Relaxed structures: Ti6N

One point defect at a time was put into Ti6N: N vacancy; Ti vacancy; Ti interstitial. The perfect cell has 28 atoms. Its lattice was held, and the atoms relaxed.

A neutral N vacancy in Ti6N (P-31m), 28-atom cell, relaxed in r2SCAN:
{"group": "C2/m", "cell": {"a": 10.793, "b": 8.859, "c": 10.229, "beta": 118.29}, "sites": [["N", "2c", 0, 0, 0.5], ["N", "4i", 0.0005, 0.5, 0.2501], ["Ti", "4i", 0.1282, 0, 0.7291], ["Ti", "4i", 0.1292, 0.5, 0.4776], ["Ti", "4i", 0.1292, 0, 0.2306], ["Ti", "4i", 0.1296, 0.5, 0.978], ["Ti", "8j", 0.128, 0.3355, 0.2307], ["Ti", "8j", 0.1289, 0.1637, 0.4834], ["Ti", "8j", 0.1295, 0.1658, 0.9814], ["Ti", "8j", 0.1296, 0.3365, 0.7335]]}

A neutral N vacancy in Ti6N (P-31m), 28-atom cell, relaxed in PBEsol:
{"group": "C2/m", "cell": {"a": 10.695, "b": 8.774, "c": 10.132, "beta": 118.27}, "sites": [["N", "2c", 0, 0, 0.5], ["N", "4i", 0.0006, 0.5, 0.2502], ["Ti", "4i", 0.1279, 0, 0.7293], ["Ti", "4i", 0.1282, 0, 0.2296], ["Ti", "4i", 0.1291, 0.5, 0.4782], ["Ti", "4i", 0.1292, 0.5, 0.9782], ["Ti", "8j", 0.1279, 0.335, 0.2305], ["Ti", "8j", 0.1283, 0.164, 0.4825], ["Ti", "8j", 0.129, 0.1658, 0.9811], ["Ti", "8j", 0.1292, 0.3362, 0.7334]]}

A neutral Ti vacancy in Ti6N (P-31m), 28-atom cell, relaxed in r2SCAN:
27
Lattice="2.5574 4.4295 -4.7521 2.5574 -4.4295 -4.7521 -7.6721 -4.4295 -4.7521" pbc="T T T"
Ti -4.234 -4.429 -10.755
Ti -4.264 -7.435 -10.687
Ti -1.717 -2.993 -10.717
Ti -4.264 -1.424 -10.687
Ti 0.826 -1.438 -10.696
N -2.58 -4.429 -9.533
N -0.102 0 -9.47
Ti -3.327 -5.874 -8.289
Ti -0.867 -4.429 -8.347
Ti -3.327 -2.985 -8.289
Ti 1.762 -2.969 -8.268
Ti -0.841 -1.518 -8.28
Ti 1.621 0 -8.283
Ti -4.245 -4.429 -6.012
Ti 0.825 -4.429 -6.02
Ti 0.834 -1.453 -5.967
Ti -4.275 -1.436 -5.965
Ti 0.834 1.453 -5.967
Ti -1.731 -2.992 -5.944
Ti -1.653 0 -5.942
N 2.479 -4.429 -4.812
N 0.03 0 -4.743
Ti 1.73 -3.018 -3.535
Ti -3.398 -2.911 -3.528
Ti -0.795 -1.461 -3.516
Ti 1.695 0 -3.517
Ti 1.73 3.018 -3.535

A neutral Ti vacancy in Ti6N (P-31m), 28-atom cell, relaxed in PBEsol:
27
Lattice="2.5329 4.3872 -4.7093 2.5329 -4.3872 -4.7093 -7.5988 -4.3872 -4.7093" pbc="T T T"
Ti -4.197 -4.387 -10.651
Ti -4.22 -7.36 -10.588
Ti -1.701 -2.96 -10.618
Ti -4.22 -1.415 -10.588
Ti 0.818 -1.426 -10.597
N -2.552 -4.387 -9.447
N -0.094 0 -9.388
Ti -0.851 -4.387 -8.273
Ti -3.299 -5.822 -8.215
Ti -3.299 -2.952 -8.215
Ti 1.741 -2.94 -8.197
Ti -0.834 -1.504 -8.211
Ti 1.608 0 -8.206
Ti 0.807 -4.387 -5.965
Ti -4.212 -4.387 -5.95
Ti -1.715 -2.961 -5.888
Ti -4.234 -1.428 -5.908
Ti 0.824 -1.446 -5.909
Ti -1.638 0 -5.909
Ti 0.824 1.446 -5.909
N 2.467 -4.387 -4.763
N 0.026 0 -4.702
Ti 1.718 -2.987 -3.504
Ti -3.367 -2.884 -3.502
Ti -0.791 -1.447 -3.488
Ti 1.684 0 -3.491
Ti 1.718 2.987 -3.504

A neutral Ti interstitial in Ti6N (P-31m), 28-atom cell, relaxed in r2SCAN:
29
Lattice="2.5574 4.4295 -4.7521 2.5574 -4.4295 -4.7521 -7.6721 -4.4295 -4.7521" pbc="T T T"
Ti -4.154 -4.39 -10.722
Ti -1.595 -2.899 -10.74
Ti 0.959 -1.449 -10.723
Ti -4.294 -1.312 -10.747
N -2.493 -4.294 -9.491
N 0.11 -0.026 -9.457
Ti -3.24 -5.866 -8.4
Ti -3.41 0.166 -8.412
Ti -3.352 -2.883 -8.343
Ti 1.743 -2.949 -8.306
Ti -0.844 -4.314 -8.22
Ti -0.823 -1.413 -8.203
Ti 1.697 0.003 -8.197
Ti -5.092 -2.908 -6.085
Ti -4.046 -4.783 -5.957
Ti -1.759 -2.974 -5.966
Ti 0.746 -1.448 -5.96
Ti -3.957 -1.077 -5.979
Ti -1.613 0.129 -5.996
Ti 0.891 1.475 -5.952
Ti 0.824 -4.386 -5.95
Ti 2.975 -2.796 -5.873
N 2.489 -4.38 -4.712
N 0.014 0.021 -4.731
Ti -3.369 -2.968 -3.586
Ti 1.716 -0.019 -3.599
Ti 1.736 3.031 -3.56
Ti -0.854 -1.401 -3.509
Ti 1.703 -2.925 -3.437

A neutral Ti interstitial in Ti6N (P-31m), 28-atom cell, relaxed in PBEsol:
29
Lattice="2.5329 4.3872 -4.7093 2.5329 -4.3872 -4.7093 -7.5988 -4.3872 -4.7093" pbc="T T T"
Ti -4.252 -1.274 -10.66
Ti -4.109 -4.346 -10.626
Ti -1.572 -2.874 -10.641
Ti 0.97 -1.44 -10.613
N -2.465 -4.254 -9.405
N 0.108 -0.031 -9.366
Ti -3.203 -5.811 -8.328
Ti -3.327 -2.838 -8.286
Ti -3.373 0.167 -8.348
Ti 1.747 -2.919 -8.221
Ti -0.832 -4.262 -8.148
Ti -0.82 -1.404 -8.132
Ti 1.685 -0.004 -8.118
Ti -5.055 -2.889 -6.066
Ti -4.006 -4.761 -5.894
Ti 0.804 -4.351 -5.887
Ti -1.757 -2.951 -5.913
Ti 0.709 -1.452 -5.903
Ti -3.903 -1.063 -5.92
Ti -1.596 0.141 -5.94
Ti 0.899 1.457 -5.894
Ti 2.915 -2.725 -5.783
N 2.459 -4.327 -4.668
N 0.018 0.02 -4.687
Ti -3.338 -2.935 -3.56
Ti 1.72 -0.048 -3.586
Ti -0.855 -1.394 -3.482
Ti 1.723 2.996 -3.534
Ti 1.674 -2.9 -3.399
